Relaxed structures from a DFT study of the intrinsic stacking fault on (111) in a random zinc-blende Al0.75In0.25As alloy

They can include metastable forms and reference structures, such as a clean host or a free molecule. Learned potentials proposed many of the starting structures, and made any amorphous part.

The alloy (54 Al, 72 As and 18 In atoms), relaxed in r2SCAN:
144
Lattice="12.265 -7.0812 0 0 14.1624 0 2.0442 1.1802 20.0529" pbc="T T T"
Al 12.287 -2.364 0.382
Al 1.999 1.201 0.391
In 6.073 1.187 0.428
In 10.284 1.185 0.392
Al 8.193 4.826 0.422
Al 12.247 4.772 0.363
Al 2.088 8.214 0.378
Al 6.151 8.215 0.435
Al 10.202 8.279 0.385
Al 8.226 -2.427 0.462
Al 4.061 4.76 0.451
In 4.044 11.758 0.459
As 12.281 -2.226 2.844
As 12.278 4.866 2.826
As 2.188 8.197 2.849
As 8.161 -2.373 2.935
As 2.142 1.122 2.851
As 4.084 4.699 2.937
As 8.168 4.857 2.891
As 6.119 8.259 2.91
As 10.102 8.252 2.855
As 5.988 1.075 3.024
As 10.233 1.071 2.993
As 4.069 11.769 3.084
In 12.275 -4.705 3.708
In 12.344 2.4 3.744
Al 6.099 5.934 3.74
Al 10.231 5.943 3.695
Al 8.129 9.446 3.725
Al 6.122 -1.235 3.83
Al 10.212 -1.247 3.762
Al 4.056 2.35 3.785
In 8.119 2.373 3.757
Al 2.067 5.905 3.753
Al 4.113 9.413 3.779
Al 2.046 13.002 3.776
As 10.223 -1.358 6.229
As 10.351 5.843 6.154
As 6.007 5.981 6.216
As 8.075 9.483 6.197
As 12.396 -4.676 6.326
As 6.131 -1.194 6.311
As 4.076 2.356 6.271
As 2.017 5.922 6.251
As 4.067 9.462 6.268
As 2.052 13.015 6.264
As 8.061 2.276 6.357
As 12.381 2.429 6.356
Al 4.046 4.716 7.039
Al 6.096 8.307 7.048
Al 8.155 -2.387 7.113
Al 12.286 -2.373 7.103
Al 2.08 1.173 7.131
Al 12.323 4.749 7.137
In 8.166 4.759 7.113
Al 2.075 8.261 7.093
In 10.223 8.275 7.138
Al 4.071 11.819 7.068
Al 6.064 1.144 7.154
In 10.254 1.11 7.156
As 4.105 4.599 9.497
As 1.944 8.304 9.547
As 6.251 8.356 9.508
As 4.056 11.956 9.541
As 12.146 -2.455 9.569
As 8.18 -2.349 9.603
As 2.019 1.163 9.614
As 12.255 4.728 9.624
As 6.14 1.177 9.65
As 8.331 4.668 9.72
As 10.236 1.131 9.783
As 10.218 8.246 9.772
Al 6.129 -1.188 10.383
Al 4.064 2.313 10.398
Al 8.199 2.335 10.45
Al 2.002 12.99 10.43
Al 12.271 -4.748 10.466
Al 10.22 -1.229 10.47
Al 12.248 2.382 10.471
In 2.02 5.853 10.463
In 6.162 5.919 10.454
Al 10.274 5.907 10.53
In 4.087 9.496 10.458
Al 8.208 9.493 10.473
As 6.104 -1.331 12.833
As 3.971 2.423 12.848
As 12.299 -4.744 12.948
As 10.382 -1.283 12.928
As 8.284 2.438 12.893
As 1.887 12.887 12.897
As 12.286 2.329 12.954
As 10.219 5.933 12.996
As 8.192 9.492 12.955
As 2.097 5.895 13.085
As 6.139 6.097 13.06
As 4.051 9.445 13.088
In 8.204 -0.044 13.715
Al 10.279 -3.586 13.768
In 4.022 -0.036 13.765
Al 12.322 -0.018 13.781
Al 2.016 3.544 13.825
In 6.114 3.59 13.792
Al 10.29 3.576 13.753
Al 12.249 7.088 13.794
Al 8.215 7.171 13.788
Al 1.999 10.604 13.818
Al 6.119 10.573 13.801
Al 4.084 7.117 13.882
As 10.362 -3.578 16.233
As 12.402 -0.081 16.244
As 10.331 3.628 16.208
As 8.192 7.271 16.246
As 8.034 0.05 16.31
As 2.072 3.51 16.309
As 4.118 7.054 16.342
As 12.283 7.105 16.279
As 2.007 10.608 16.297
As 6 10.57 16.269
As 4.017 -0.043 16.396
As 6.014 3.497 16.399
In 8.181 -2.42 17.136
Al 12.33 -2.386 17.124
Al 6.023 1.164 17.129
In 10.257 1.166 17.088
In 8.174 4.797 17.129
Al 12.297 4.779 17.112
Al 2.095 8.251 17.095
Al 6.121 8.27 17.133
Al 10.265 8.288 17.113
Al 4.021 11.763 17.13
Al 2.021 1.19 17.153
Al 4.047 4.722 17.181
As 12.302 -2.362 19.621
As 2.014 1.219 19.628
As 5.982 1.206 19.554
As 12.238 4.858 19.589
As 2.179 8.187 19.55
As 6.169 8.264 19.617
As 10.232 8.306 19.593
As 3.951 11.707 19.597
As 8.277 -2.446 19.746
As 10.217 1.047 19.683
As 4.097 4.729 19.662
As 8.189 4.879 19.748

The alloy (54 Al, 72 As and 18 In atoms), relaxed in r2SCAN:
144
Lattice="12.265 -7.0812 0 0 14.1624 0 -2.0442 1.1802 20.053" pbc="T T T"
Al 10.204 -5.892 0.374
Al 1.986 1.198 0.385
In 10.284 1.184 0.379
Al 0.011 4.711 0.397
Al 8.202 4.825 0.39
Al 2.075 8.22 0.371
Al 6.154 8.217 0.446
In 4.034 11.763 0.437
Al -0.03 11.852 0.392
Al 8.233 -2.432 0.464
In 6.084 1.193 0.457
Al 4.059 4.766 0.453
As 2.12 1.114 2.841
As 8.195 4.857 2.844
As 2.172 8.211 2.836
As 10.113 8.238 2.838
As 8.181 -2.382 2.937
As 4.086 4.709 2.94
As 0 4.844 2.868
As 6.134 8.257 2.928
As -0.003 11.945 2.871
As 10.239 1.075 2.974
As 6.012 1.082 3.062
As 4.061 11.773 3.054
Al 4.036 2.345 3.743
In -0.003 2.36 3.742
Al 2.056 5.92 3.73
Al 6.141 5.911 3.709
Al 10.209 5.952 3.744
Al 4.108 9.418 3.741
Al 8.164 9.435 3.73
Al 6.124 -1.262 3.796
Al 2.046 -1.163 3.786
Al 10.207 -1.22 3.792
In 8.151 2.403 3.766
In 0.066 9.473 3.791
As 8.31 -4.685 6.2
As 3.948 2.271 6.198
As 6.257 5.829 6.166
As 10.24 5.928 6.24
As 1.913 5.993 6.208
As 3.988 9.471 6.208
As 6.14 -1.354 6.256
As 10.201 -1.172 6.282
As 2.025 12.988 6.279
As -0.002 2.354 6.378
As 8.277 2.429 6.373
As -0.008 9.491 6.42
Al 8.202 -2.403 7.09
In 6.126 1.132 7.133
Al 10.237 1.177 7.112
Al -0.031 4.726 7.068
In 4.063 4.729 7.077
Al 8.24 4.749 7.133
Al 10.234 8.249 7.113
Al 2.025 8.302 7.088
In 6.156 8.276 7.117
Al 4.053 11.779 7.091
Al -0.014 11.858 7.111
Al 2.002 1.147 7.154
As 0.022 4.609 9.52
As 2.171 8.346 9.539
As 8.057 -2.471 9.558
As 4.082 -2.351 9.588
As 2.07 1.18 9.648
As 10.111 1.22 9.564
As 8.174 4.732 9.62
As 10.183 8.248 9.601
As -0.031 11.977 9.575
As 4.243 4.651 9.69
As 6.134 1.135 9.764
As 6.138 8.247 9.755
Al 2.051 -1.179 10.397
Al 6.126 -1.232 10.445
Al -0.023 2.31 10.381
Al 10.172 5.921 10.442
In 10.187 -1.233 10.47
Al 4.114 2.336 10.464
Al 8.148 2.384 10.466
In 2.091 5.907 10.469
Al 6.183 5.904 10.508
Al 8.181 9.41 10.473
In -0.003 9.499 10.456
Al 4.128 9.494 10.473
As -0.119 2.417 12.837
As 2.021 12.833 12.843
As 6.294 -1.281 12.909
As 8.19 2.329 12.949
As 4.194 2.44 12.903
As 10.061 5.809 12.905
As 6.125 5.933 12.98
As 8.209 9.419 12.952
As 4.107 9.493 12.956
As 10.27 -1.188 13.09
As 2.054 6.092 13.071
As -0.037 9.445 13.087
In 4.122 -0.044 13.72
Al 10.196 -3.541 13.825
Al 8.229 -0.018 13.778
Al 10.174 3.519 13.812
In 2.018 3.585 13.796
Al 6.201 3.58 13.754
Al 8.153 7.087 13.79
Al 4.129 7.171 13.789
Al 2.032 10.572 13.804
Al 6.192 10.582 13.764
In -0.064 14.126 13.768
Al -0.005 7.117 13.881
As 6.278 -3.573 16.228
As 8.313 -0.081 16.241
As 6.246 3.63 16.209
As 4.107 7.272 16.247
As 10.254 -3.574 16.31
As 3.95 0.049 16.316
As 10.187 3.522 16.29
As 0.034 7.053 16.343
As 8.194 7.105 16.273
As 1.914 10.573 16.274
As 1.925 3.499 16.402
As -0.063 14.122 16.399
Al 8.246 -2.387 17.12
Al 1.942 1.169 17.137
In 6.171 1.168 17.092
Al 10.273 1.165 17.092
In 4.087 4.796 17.13
Al 8.216 4.779 17.103
Al 2.035 8.272 17.137
Al 6.178 8.293 17.106
Al 10.199 8.265 17.149
In 4.098 11.742 17.141
Al -0.071 11.765 17.129
Al -0.041 4.724 17.187
As -1.915 8.177 19.548
As 10.187 -5.874 19.623
As 8.213 -2.369 19.617
As 1.899 1.22 19.563
As 8.156 4.855 19.576
As 2.077 8.271 19.623
As 6.138 8.311 19.583
As -0.154 11.713 19.596
As 6.125 1.044 19.687
As 0.002 4.732 19.67
As 4.097 4.88 19.749
As 4.187 11.718 19.753

The alloy (54 Al, 72 As and 18 In atoms), relaxed in r2SCAN:
144
Lattice="12.265 -7.0812 0 0 14.1624 0 0 -2.3604 20.0528" pbc="T T T"
In 10.289 1.186 0.346
Al 10.206 -5.89 0.372
Al 1.99 1.198 0.405
Al 0.023 4.71 0.392
Al 4.061 4.767 0.439
Al 8.195 4.829 0.416
Al 12.239 4.767 0.376
Al 2.082 8.215 0.383
Al 6.149 8.214 0.43
In 4.032 11.749 0.438
Al 8.234 -2.438 0.484
In 6.077 1.194 0.459
As 10.11 -5.916 2.834
As 0.004 11.938 2.847
As 2.123 1.123 2.871
As 10.245 1.079 2.933
As 4.083 4.718 2.919
As 0.019 4.849 2.859
As 8.179 4.868 2.884
As 2.179 8.208 2.858
As 6.118 8.259 2.905
As 8.178 -2.391 2.966
As 4.054 -2.408 3.054
As 5.997 1.093 3.064
Al 8.141 -4.755 3.735
In 12.251 -4.706 3.75
In 8.162 2.387 3.744
Al 6.106 5.934 3.727
Al 10.231 5.955 3.717
Al 6.103 -1.257 3.783
Al 2.046 -1.175 3.779
Al 10.225 -1.209 3.755
Al 4.037 2.379 3.766
Al 2.069 5.916 3.752
Al 4.115 9.408 3.782
In 0.061 9.47 3.778
As 8.172 -4.892 6.207
As 6.029 -1.292 6.231
As 10.321 -1.13 6.221
As 3.944 2.454 6.237
As 2.015 5.943 6.249
As 6.031 5.943 6.198
As 10.364 5.951 6.191
As 2.039 -1.179 6.268
As 8.304 2.319 6.34
As 4.077 9.422 6.274
As 12.236 -4.698 6.388
As 0.031 9.475 6.404
Al 4.042 4.782 7.049
Al 10.221 -5.936 7.089
Al 4.038 -2.401 7.115
In 8.213 -2.425 7.131
Al 2.009 1.17 7.075
In 6.09 1.176 7.101
Al 0.011 4.751 7.084
Al 6.105 8.243 7.091
Al 2.052 8.275 7.109
Al 0.029 11.826 7.132
Al 10.289 1.162 7.154
In 8.204 4.791 7.156
As 12.159 -2.298 9.541
As 2.065 1.054 9.524
As 4.206 4.817 9.51
As 10.087 -6.011 9.558
As 4.102 -2.363 9.621
As 10.221 1.162 9.637
As 12.229 4.72 9.616
As 6.134 8.276 9.587
As 2.03 8.412 9.571
As 6.273 1.106 9.711
As 8.192 -2.406 9.761
As 8.181 4.718 9.786
In 12.226 -4.763 10.438
Al 2.024 -1.235 10.4
Al 12.226 2.372 10.422
Al 4.098 9.442 10.387
Al 8.171 -4.769 10.455
Al 6.152 -1.216 10.453
Al 10.2 -1.167 10.49
In 4.124 2.378 10.459
Al 8.226 2.356 10.502
Al 10.225 5.879 10.491
In 2.044 5.95 10.472
Al 6.162 5.959 10.473
As 1.931 -1.126 12.85
As 4.066 9.294 12.836
As 8.337 -4.822 12.918
As 6.241 -1.112 12.894
As 12.109 2.266 12.893
As 10.237 -1.219 12.965
As 8.172 2.389 12.977
As 10.256 5.88 12.964
As 6.146 5.953 12.955
As 0.049 2.354 13.069
As 4.097 2.554 13.063
As 2.007 5.901 13.097
In 6.163 -3.588 13.727
Al 12.243 -7.075 13.824
Al 10.277 -3.565 13.785
In 4.072 0.046 13.792
Al 8.243 0.036 13.752
Al 12.218 -0.019 13.814
Al 10.201 3.543 13.786
Al 6.174 3.629 13.785
Al 4.076 7.035 13.803
Al 8.233 7.04 13.767
In 1.98 10.581 13.772
Al 2.037 3.57 13.879
As 10.357 -3.621 16.248
As 8.287 0.087 16.208
As 6.15 3.734 16.243
As 8.32 7.05 16.232
As 5.989 -3.488 16.32
As 0.031 -0.027 16.31
As 12.227 -0.014 16.292
As 2.077 3.51 16.338
As 10.239 3.568 16.27
As 3.958 7.037 16.271
As 3.973 -0.04 16.4
As 1.98 10.582 16.402
Al 10.288 -5.925 17.125
Al 3.981 -2.369 17.144
In 8.211 -2.375 17.098
Al 10.254 1.244 17.103
In 6.133 1.259 17.131
Al 0.056 4.707 17.089
Al 4.076 4.734 17.127
Al 12.244 4.729 17.149
Al 8.222 4.751 17.106
Al 1.973 8.223 17.128
In 6.142 8.205 17.142
Al 2.005 1.181 17.185
As 0.141 4.634 19.544
As 10.26 -5.907 19.622
As 3.94 -2.329 19.572
As 10.192 1.322 19.576
As 4.12 4.729 19.611
As 8.185 4.766 19.585
As 12.236 4.75 19.625
As 1.892 8.161 19.593
As 8.165 -2.504 19.695
As 2.052 1.183 19.666
As 6.146 1.338 19.75
As 6.236 8.176 19.752

The alloy (54 Al, 72 As and 18 In atoms), relaxed in r2SCAN:
144
Lattice="12.265 -7.0812 0 0 14.1624 0 -2.0442 1.1802 20.0535" pbc="T T T"
Al 10.199 -5.887 0.39
Al 1.989 1.195 0.395
In 10.295 1.182 0.375
Al 0.028 4.706 0.391
Al 4.06 4.756 0.436
Al 8.198 4.834 0.401
Al 2.085 8.209 0.394
Al 6.155 8.222 0.431
Al -0.023 11.845 0.375
In 4.035 11.754 0.448
Al 8.23 -2.421 0.464
In 6.08 1.194 0.461
As 0.005 11.939 2.846
As 8.167 -2.361 2.939
As 2.122 1.116 2.856
As 4.085 4.692 2.916
As 0.028 4.838 2.857
As 8.179 4.877 2.862
As 2.182 8.194 2.871
As 10.098 8.249 2.861
As 6.128 8.268 2.906
As 10.25 1.073 2.97
As 6.006 1.092 3.067
As 4.054 11.762 3.067
In -0.006 2.364 3.74
In 8.159 2.406 3.727
Al 6.1 5.931 3.691
Al 10.229 5.946 3.718
Al 8.136 9.458 3.725
Al 2.042 -1.168 3.779
Al 6.101 -1.246 3.8
Al 10.229 -1.238 3.751
Al 4.037 2.35 3.766
Al 2.085 5.891 3.755
Al 4.12 9.409 3.766
In 0.074 9.477 3.781
As 6.026 5.977 6.138
As 8.167 -4.578 6.188
As 10.354 -1.264 6.209
As 3.948 2.279 6.23
As 2.068 5.871 6.247
As 10.34 5.864 6.189
As 4.09 9.432 6.243
As 6.017 -1.241 6.255
As 8.293 2.448 6.315
As 2.018 12.964 6.263
As -0.014 2.321 6.369
As 0.051 9.444 6.404
Al 0.048 7.058 7.034
Al 10.225 -3.562 7.078
Al 4.032 -0.034 7.102
In 8.199 -0.037 7.096
Al 2.01 3.52 7.108
In 6.076 3.557 7.122
Al 10.286 3.58 7.126
Al 4.069 7.109 7.065
In 8.192 7.11 7.08
Al 2.096 10.627 7.094
Al 6.108 10.611 7.099
Al 0.017 14.131 7.127
As 10.195 -3.691 9.541
As -0.008 7.072 9.474
As 4.232 7.171 9.541
As 6.187 -3.527 9.593
As 4.095 -0.004 9.604
As 2.039 3.404 9.58
As 10.094 3.618 9.586
As 2.195 10.676 9.557
As -0.018 14.091 9.617
As 8.064 0.072 9.709
As 6.098 3.588 9.747
As 8.171 7.081 9.716
Al 2.061 -1.186 10.39
Al 6.113 -1.197 10.446
Al -0.029 2.29 10.378
Al 4.095 2.339 10.426
In 2.108 5.901 10.433
In 0.006 9.495 10.447
Al 4.166 9.482 10.435
In 10.197 -1.238 10.489
Al 8.135 2.402 10.492
Al 6.139 5.939 10.496
Al 10.187 5.9 10.47
Al 8.172 9.421 10.462
As -0.126 2.408 12.842
As 2.011 12.837 12.846
As 6.277 -1.265 12.919
As 4.19 2.433 12.879
As 10.058 5.802 12.935
As 8.195 9.428 12.949
As 4.115 9.486 12.932
As 8.188 2.331 12.975
As 6.106 5.95 12.977
As 2.064 6.084 13.047
As 10.275 -1.192 13.109
As -0.036 9.437 13.083
In 4.105 -0.037 13.735
Al 6.189 3.589 13.74
Al 6.181 -3.57 13.762
Al 10.189 -3.546 13.826
Al 8.226 -0.019 13.786
Al 10.178 3.513 13.828
In 2.018 3.578 13.788
Al 8.143 7.094 13.788
Al 4.12 7.177 13.796
Al 2.036 10.567 13.785
In -0.068 14.125 13.794
Al 0.008 7.108 13.875
As 6.272 -3.568 16.228
As 6.238 3.636 16.198
As 10.245 -3.576 16.311
As 8.311 -0.081 16.251
As 3.945 0.058 16.327
As 10.184 3.519 16.303
As 0.037 7.052 16.337
As 8.187 7.108 16.273
As 4.1 7.278 16.252
As 1.915 10.572 16.259
As 1.925 3.498 16.396
As -0.069 14.12 16.421
Al 8.24 -2.386 17.129
Al 1.936 1.172 17.149
In 6.17 1.177 17.092
Al 10.277 1.161 17.096
In 4.084 4.8 17.128
Al 8.208 4.781 17.104
Al 2.03 8.276 17.138
Al 6.175 8.297 17.106
In 4.092 11.746 17.137
Al -0.067 11.756 17.134
Al -0.043 4.72 17.176
Al 10.19 8.267 17.159
As 10.185 -5.871 19.635
As 8.215 -2.365 19.628
As 1.9 1.213 19.574
As 8.151 4.856 19.579
As -1.901 8.173 19.552
As 2.08 8.268 19.623
As 6.143 8.314 19.582
As -0.145 11.697 19.601
As 6.127 1.053 19.687
As 0.008 4.72 19.656
As 4.105 4.877 19.746
As 4.19 11.723 19.746

The alloy (54 Al, 72 As and 18 In atoms), relaxed in r2SCAN:
144
Lattice="12.265 -7.0812 0 0 14.1624 0 0 -2.3604 20.0542" pbc="T T T"
Al 10.197 -5.887 0.39
Al 1.986 1.196 0.402
In 10.292 1.185 0.367
Al 0.028 4.708 0.387
Al 4.058 4.758 0.441
Al 8.195 4.834 0.397
Al 12.237 4.765 0.371
Al 2.086 8.215 0.388
Al 6.153 8.226 0.434
Al 8.231 -2.421 0.465
In 6.081 1.193 0.462
In 4.036 11.753 0.451
As 0.002 11.929 2.841
As 10.094 -5.922 2.861
As 8.175 -2.366 2.94
As 2.118 1.112 2.866
As 4.08 4.693 2.923
As 0.029 4.833 2.851
As 8.174 4.868 2.858
As 2.187 8.201 2.862
As 6.127 8.272 2.912
As 10.252 1.071 2.959
As 4.064 -2.403 3.07
As 6.013 1.089 3.069
Al 8.138 -4.706 3.735
In 12.248 -4.72 3.743
Al 10.236 -1.234 3.742
In 8.167 2.4 3.735
Al 2.075 5.905 3.746
Al 6.1 5.933 3.686
Al 10.223 5.933 3.711
Al 2.043 -1.183 3.77
Al 6.114 -1.249 3.804
Al 4.041 2.345 3.765
Al 4.117 9.412 3.783
In 0.075 9.468 3.777
As 6.028 5.986 6.13
As 8.167 -4.576 6.202
As 2.012 -1.222 6.25
As 10.359 -1.25 6.197
As 3.949 2.275 6.228
As 10.33 5.848 6.179
As 2.042 5.899 6.235
As 6.034 -1.242 6.261
As 8.305 2.446 6.325
As 4.074 9.436 6.268
As 12.227 -4.754 6.375
As 0.044 9.432 6.399
Al 2 3.543 7.042
Al 6.103 -3.555 7.113
Al 10.212 -3.527 7.095
Al 4.026 -0.054 7.069
Al 0.012 -0.04 7.083
In 8.217 -0.036 7.12
In 6.084 3.564 7.101
Al 10.3 3.573 7.148
Al 0.025 7.064 7.091
Al 4.059 7.097 7.056
In 8.2 7.107 7.085
Al 2.065 10.613 7.133
As 12.252 -7.235 9.546
As 2.045 3.556 9.478
As 4.22 7.124 9.528
As 6.143 -3.554 9.611
As 10.092 -3.458 9.565
As 4.081 -0.143 9.552
As 12.129 0.051 9.56
As 10.226 3.561 9.627
As 2.045 10.566 9.621
As 8.159 0.036 9.746
As 6.264 3.641 9.712
As 8.231 7.097 9.723
In 12.221 -4.755 10.435
Al 2.026 -1.246 10.392
Al 6.14 -1.203 10.411
Al 12.228 2.359 10.418
Al 4.107 9.424 10.382
Al 8.177 -4.712 10.452
Al 10.182 -1.165 10.478
In 4.124 2.338 10.46
Al 8.222 2.396 10.494
Al 10.239 5.87 10.482
In 2.042 5.965 10.465
Al 6.182 5.966 10.496
As 4.06 9.292 12.841
As 8.335 -4.786 12.924
As 1.924 -1.131 12.851
As 6.233 -1.1 12.867
As 12.103 2.258 12.896
As 10.237 -1.222 12.963
As 8.17 2.407 12.977
As 10.248 5.877 12.963
As 6.151 5.961 12.98
As 0.045 2.353 13.07
As 4.098 2.535 13.069
As 2.01 5.899 13.095
In 6.15 -3.57 13.728
Al 8.24 0.043 13.73
Al 12.237 -7.078 13.821
Al 10.28 -3.558 13.798
In 4.066 0.031 13.805
Al 12.22 -0.025 13.816
Al 10.202 3.545 13.794
Al 6.168 3.63 13.79
Al 4.073 7.036 13.812
Al 8.235 7.063 13.762
In 1.973 10.577 13.779
Al 2.039 3.563 13.873
As 8.284 0.091 16.19
As 6.148 3.731 16.248
As 8.323 7.057 16.228
As 10.361 -3.622 16.258
As 5.989 -3.483 16.322
As 0.028 -0.031 16.308
As 12.227 -0.019 16.294
As 2.078 3.509 16.336
As 10.237 3.566 16.276
As 3.956 7.033 16.278
As 3.973 -0.048 16.409
As 1.975 10.578 16.411
Al 10.289 -5.927 17.132
In 8.214 -2.366 17.089
Al 10.252 1.238 17.1
In 6.133 1.256 17.13
Al 0.059 4.707 17.097
Al 4.076 4.73 17.136
Al 8.22 4.757 17.103
Al 1.972 8.22 17.135
In 6.141 8.206 17.137
Al 3.979 -2.375 17.153
Al 2.003 1.179 17.179
Al 12.239 4.729 17.156
As 10.259 -5.905 19.63
As 3.94 -2.328 19.58
As 10.192 1.318 19.574
As 0.143 4.638 19.552
As 4.124 4.728 19.622
As 8.183 4.775 19.581
As 12.228 4.754 19.634
As 1.897 8.163 19.601
As 8.169 -2.488 19.684
As 2.052 1.18 19.659
As 6.145 1.337 19.748
As 6.235 8.185 19.746

The alloy (54 Al, 72 As and 18 In atoms), relaxed in r2SCAN:
144
Lattice="12.265 -7.0812 0 0 14.1624 0 2.0442 1.1802 20.0522" pbc="T T T"
Al 12.287 -2.374 0.381
Al 1.986 1.195 0.39
In 10.285 1.183 0.371
Al 4.058 4.757 0.443
Al 8.197 4.831 0.408
Al 12.241 4.765 0.372
Al 2.085 8.209 0.394
Al 6.153 8.222 0.443
Al 10.197 8.274 0.387
In 4.035 11.755 0.447
Al 8.228 -2.419 0.465
In 6.08 1.197 0.464
As 12.287 -2.244 2.844
As 12.274 4.852 2.84
As 8.172 -2.354 2.939
As 2.119 1.117 2.85
As 4.083 4.698 2.926
As 8.183 4.87 2.871
As 2.189 8.196 2.868
As 10.101 8.243 2.856
As 6.132 8.273 2.924
As 10.247 1.07 2.965
As 6.015 1.103 3.07
As 4.063 11.77 3.067
In 12.254 -4.715 3.734
Al 2.067 5.893 3.746
Al 6.106 5.929 3.704
Al 10.236 5.939 3.716
Al 8.15 9.466 3.724
Al 6.109 -1.234 3.803
Al 10.234 -1.235 3.755
Al 4.034 2.35 3.757
In 8.17 2.403 3.758
In 12.338 2.386 3.768
Al 4.117 9.42 3.776
Al 2.043 12.993 3.77
As 10.358 -1.256 6.216
As 3.929 2.27 6.216
As 2.025 5.87 6.235
As 10.35 5.854 6.185
As 6.033 5.971 6.154
As 8.189 9.603 6.184
As 6.022 -1.225 6.259
As 4.071 9.447 6.256
As 2.006 12.961 6.251
As 12.233 -4.754 6.361
As 12.304 2.348 6.386
As 8.305 2.442 6.352
Al 4.033 7.097 7.003
Al 10.238 -3.536 7.119
Al 4.016 -0.043 7.092
In 8.212 -0.049 7.144
Al 12.292 -0.014 7.093
Al 1.994 3.518 7.086
In 6.06 3.532 7.112
In 8.217 7.127 7.054
Al 12.282 7.062 7.118
Al 2.051 10.632 7.101
Al 6.118 10.615 7.066
Al 10.308 3.58 7.152
As 4.082 7.076 9.447
As 2.034 3.4 9.548
As 6.266 10.661 9.535
As 10.262 -3.522 9.608
As 4.069 -0.062 9.592
As 12.147 0.068 9.564
As 10.21 3.596 9.63
As 12.261 7.076 9.603
As 1.93 10.688 9.567
As 6.114 3.393 9.728
As 8.321 7.171 9.678
As 8.189 -0.019 9.778
Al 12.263 -4.753 10.425
Al 6.122 -1.208 10.406
Al 4.041 2.274 10.426
Al 8.222 2.358 10.446
Al 12.223 2.387 10.435
Al 2.003 12.984 10.427
Al 10.242 -1.2 10.466
In 2.006 5.867 10.455
In 6.17 5.91 10.475
Al 10.267 5.923 10.487
In 4.091 9.485 10.452
Al 8.243 9.502 10.465
As 12.283 -4.748 12.922
As 6.087 -1.333 12.862
As 10.395 -1.266 12.932
As 12.276 2.32 12.932
As 3.956 2.395 12.879
As 8.303 2.451 12.896
As 1.875 12.882 12.9
As 10.211 5.941 12.969
As 8.201 9.502 12.956
As 2.096 5.892 13.083
As 6.144 6.093 13.081
As 4.051 9.435 13.085
In 8.203 -0.038 13.711
Al 10.301 3.589 13.749
Al 10.283 -3.574 13.762
In 4.005 -0.054 13.807
Al 12.329 -0.013 13.792
Al 2 3.537 13.819
In 6.112 3.578 13.79
Al 12.238 7.09 13.782
Al 8.219 7.178 13.79
Al 1.993 10.593 13.801
Al 6.118 10.567 13.806
Al 4.084 7.11 13.885
As 10.367 -3.57 16.228
As 10.337 3.637 16.204
As 8.197 7.276 16.248
As 12.405 -0.075 16.253
As 8.034 0.055 16.31
As 2.066 3.51 16.305
As 4.122 7.053 16.344
As 12.279 7.109 16.268
As 2.006 10.603 16.284
As 6.003 10.568 16.274
As 4.018 -0.046 16.43
As 6.017 3.495 16.398
In 8.185 -2.416 17.135
Al 12.33 -2.383 17.128
Al 6.029 1.169 17.146
In 10.256 1.174 17.085
In 8.177 4.799 17.127
Al 12.303 4.783 17.104
Al 2.101 8.251 17.098
Al 6.123 8.27 17.14
Al 10.266 8.296 17.109
Al 4.017 11.753 17.135
Al 2.013 1.189 17.155
Al 4.046 4.718 17.174
As 12.297 -2.365 19.625
As 2.004 1.211 19.629
As 5.988 1.214 19.573
As 12.238 4.857 19.578
As 2.182 8.179 19.552
As 6.169 8.267 19.625
As 10.226 8.312 19.587
As 3.941 11.696 19.6
As 8.277 -2.441 19.747
As 10.208 1.052 19.679
As 4.094 4.721 19.654
As 8.19 4.879 19.747
